Relaxed crystal structures

Cu2Ga2Te3Se (C2), relaxed in r2SCAN:
{"group": "C2", "cell": {"a": 13.147, "b": 5.931, "c": 5.925, "beta": 116.4}, "sites": [["Cu", "4c", 0.1195, 0, 0.857], ["Ga", "4c", 0.1212, 0.4752, 0.3819], ["Te", "2a", 0, 0.7451, 0], ["Te", "4c", 0.2497, 0.7363, 0.7623], ["Se", "2b", 0, 0.2317, 0.5]]}
